Relaxed surfaces of Ba2YBiO6 (Fm-3m)

Miller indices refer to the conventional cell with roughly a = 8.6 Å. A slab's termination, or an adsorbate's site, needn't be the most stable one. Unless it was free, the lattice is the bulk crystal's, which may come from another functional.

A (100) slab (4 Ba, 2 Bi, 12 O and 2 Y atoms), relaxed in r2SCAN with the first 10 atoms held:
20
Lattice="6.084 0 0 0 6.084 0 0 0 22.3147" pbc="T T F"
O 3.042 3.042 9.989
O 0 0 10.113
Ba 3.042 0 10.051
Ba 0 3.042 10.051
Bi 0 0 12.202
O 1.477 1.477 12.202
O 4.607 1.477 12.202
Y 3.042 3.042 12.202
O 1.477 4.607 12.202
O 4.607 4.607 12.202
O 4.506 1.582 7.859
O 1.585 4.504 7.857
Y -0.001 6.083 7.933
Bi 3.043 3.042 7.98
O 1.564 1.555 8.092
O 4.531 4.53 8.091
Ba 3.063 0.181 14.174
Ba 5.894 3.015 14.167
O 6.042 0.04 14.293
O 3.307 2.77 14.384

A (100) slab (4 Ba, 2 Bi, 12 O and 2 Y atoms), relaxed in r2SCAN with the first 10 atoms held:
20
Lattice="6.084 0 0 0 6.084 0 0 0 22.3147" pbc="T T F"
Ba 3.042 0 8.838
Ba 0 3.042 8.838
O 3.042 3.042 8.776
O 0 0 8.899
Bi 0 0 10.989
O 1.477 1.477 10.989
O 4.607 1.477 10.989
Y 3.042 3.042 10.989
O 1.477 4.607 10.989
O 4.607 4.607 10.989
Y 0.002 0.001 6.725
O 1.571 1.567 6.782
O 4.522 1.574 6.778
Bi 3.044 3.042 6.771
O 1.566 4.512 6.781
O 4.516 4.516 6.783
Ba 5.911 3.026 12.943
Ba 3.081 0.184 12.953
O 6.031 0.038 13.077
O 3.305 2.766 13.17

A (100) slab (4 Ba, 2 Bi, 12 O and 2 Y atoms), relaxed in r2SCAN with the first 6 atoms held:
20
Lattice="6.084 0 0 0 6.084 0 0 0 22.3147" pbc="T T F"
Y 0.002 0.001 6.685
O 1.571 1.567 6.742
O 4.522 1.574 6.738
Bi 3.044 3.042 6.731
O 1.566 4.512 6.741
O 4.516 4.516 6.743
Ba 3.03 0.002 8.707
Ba 6.077 3.032 8.714
O 3.006 3.069 8.767
O 0.101 6.062 8.827
O 4.403 1.262 10.772
O 4.856 4.393 10.895
Bi 0.004 0.017 10.968
O 1.254 1.716 10.998
Y 3.036 3.079 10.993
O 1.711 4.875 11.076
Ba 3.13 0.205 12.94
Ba 5.939 3.046 12.939
O 5.902 0.085 13.048
O 3.373 2.77 13.132

A (100) slab with H added as an adsorbate (4 Ba, 2 Bi, 1 H, 12 O and 2 Y atoms, net moment 1 μB), relaxed in r2SCAN with the first 6 atoms held:
21
Lattice="6.084 0 0 0 6.084 0 0 0 22.3147" pbc="T T F"
Y 0.002 0.001 6.685
O 1.571 1.567 6.742
O 4.522 1.574 6.738
Bi 3.044 3.042 6.731
O 1.566 4.512 6.741
O 4.516 4.516 6.743
Ba 3.049 0.002 8.458
Ba 0.001 3.041 8.459
O 3.065 3.031 8.829
O 6.048 0.009 8.969
Y 3.044 3.038 10.891
Bi 6.073 6.081 11.047
O 1.451 4.559 11.134
O 1.513 1.472 11.151
O 4.616 1.506 11.227
O 4.542 4.617 11.188
Ba 0.017 3.058 12.841
Ba 2.988 6.077 12.841
O 0.077 6.043 13.159
O 2.959 3.067 13.42
H 3.028 3.053 14.379

A (100) slab with H added as an adsorbate (4 Ba, 2 Bi, 1 H, 12 O and 2 Y atoms, net moment 1 μB), relaxed in r2SCAN with the first 4 atoms held:
21
Lattice="6.084 0 0 0 6.084 0 0 0 22.3147" pbc="T T F"
O 3.305 2.766 6.685
O 6.031 0.038 6.778
Ba 3.081 0.184 6.902
Ba 5.911 3.026 6.911
O 1.273 4.394 8.726
O 4.42 4.77 8.84
O 1.672 1.288 8.886
Y 3.022 3.058 8.856
Bi 0.018 6.055 8.855
O 4.779 1.594 9.07
O 0.19 5.879 10.961
Ba 3.051 6.055 10.999
Ba 0.018 3.024 11.082
O 2.88 3.294 11.136
O 4.428 1.376 12.814
O 1.39 1.722 13.004
Y 6.068 0.021 13.1
O 4.787 4.37 13.075
Bi 3.126 2.982 13.184
O 1.933 5.013 13.606
H 2.659 5.583 13.896

A (100) slab with H added as an adsorbate (4 Ba, 2 Bi, 1 H, 12 O and 2 Y atoms, net moment 1 μB), relaxed in r2SCAN with the first 6 atoms held:
21
Lattice="6.084 0 0 0 6.084 0 0 0 22.3147" pbc="T T F"
Y 0.002 0.001 6.685
O 1.571 1.567 6.742
O 4.522 1.574 6.738
Bi 3.044 3.042 6.731
O 1.566 4.512 6.741
O 4.516 4.516 6.743
Ba 3.051 0.007 8.741
Ba 0.011 3.051 8.703
O 3.019 3.077 8.783
O 0.005 5.985 8.812
O 4.915 1.825 10.857
Bi 6.062 6.077 10.919
O 1.813 1.192 10.956
Y 3.01 3.051 11.042
O 1.149 4.267 11.142
O 4.235 4.895 11.099
Ba 2.967 0.155 13.022
Ba 5.866 2.99 13.027
O 3.314 2.701 13.204
O 0.083 0.22 13.755
H 6.07 0.141 14.712

A (100) slab with H added as an adsorbate (4 Ba, 2 Bi, 1 H, 12 O and 2 Y atoms, net moment 1 μB), relaxed in r2SCAN with the first 4 atoms held:
21
Lattice="6.084 0 0 0 6.084 0 0 0 22.3147" pbc="T T F"
O 3.305 2.766 6.685
O 6.031 0.038 6.778
Ba 3.081 0.184 6.902
Ba 5.911 3.026 6.911
O 1.298 1.683 8.746
O 1.714 4.825 8.786
Bi 0.038 0.007 8.854
Y 3.029 3.052 8.858
O 4.46 1.293 8.996
O 4.821 4.425 8.993
Ba 3.056 0.026 11.022
O 0.256 0.092 10.965
O 2.819 2.797 11.133
Ba 0.009 3.004 11.061
O 4.419 4.656 12.774
O 4.73 1.613 12.991
O 1.343 4.257 13.104
Y 6.064 5.979 13.1
Bi 3.114 3.058 13.184
O 1.882 1.034 13.591
H 2.592 0.474 13.93

A (100) slab with H added as an adsorbate (4 Ba, 2 Bi, 1 H, 12 O and 2 Y atoms, net moment 1 μB), relaxed in r2SCAN with the first 4 atoms held:
21
Lattice="6.084 0 0 0 6.084 0 0 0 22.3147" pbc="T T F"
O 3.305 2.766 6.685
O 6.031 0.038 6.778
Ba 3.081 0.184 6.902
Ba 5.911 3.026 6.911
O 1.262 4.371 8.793
O 4.405 4.785 8.757
Y 3.034 3.056 8.859
Bi 6.08 6.048 8.855
O 1.658 1.265 8.986
O 4.791 1.624 8.993
Ba 6.057 3.026 11.021
O 5.999 5.836 10.967
O 3.28 3.258 11.133
Ba 3.085 6.083 11.063
O 1.418 1.679 12.791
O 4.47 1.35 12.995
Y 0.109 0.019 13.104
O 1.833 4.748 13.104
Bi 3.027 2.972 13.186
O 5.06 4.192 13.578
H 5.616 3.477 13.915

A (100) slab (4 Ba, 2 Bi, 12 O and 2 Y atoms), relaxed in r2SCAN with the first 4 atoms held:
20
Lattice="6.084 0 0 0 6.084 0 0 0 22.3147" pbc="T T F"
O 3.305 2.766 6.685
O 6.031 0.038 6.778
Ba 3.081 0.184 6.902
Ba 5.911 3.026 6.911
Y 3.022 3.067 8.829
O 1.73 4.873 8.796
Bi 0.014 0 8.868
O 1.244 1.712 8.855
O 4.851 4.382 8.93
O 4.408 1.251 9.024
O 2.952 3.076 11.048
O 0.108 6.035 11.014
Ba 0.001 3.017 11.126
Ba 3.043 6.07 11.129
O 4.544 1.582 13.042
O 1.606 1.526 13.135
Bi 3.039 3.03 13.072
O 4.498 4.517 13.076
O 1.549 4.465 13.196
Y 0.019 6.061 13.169
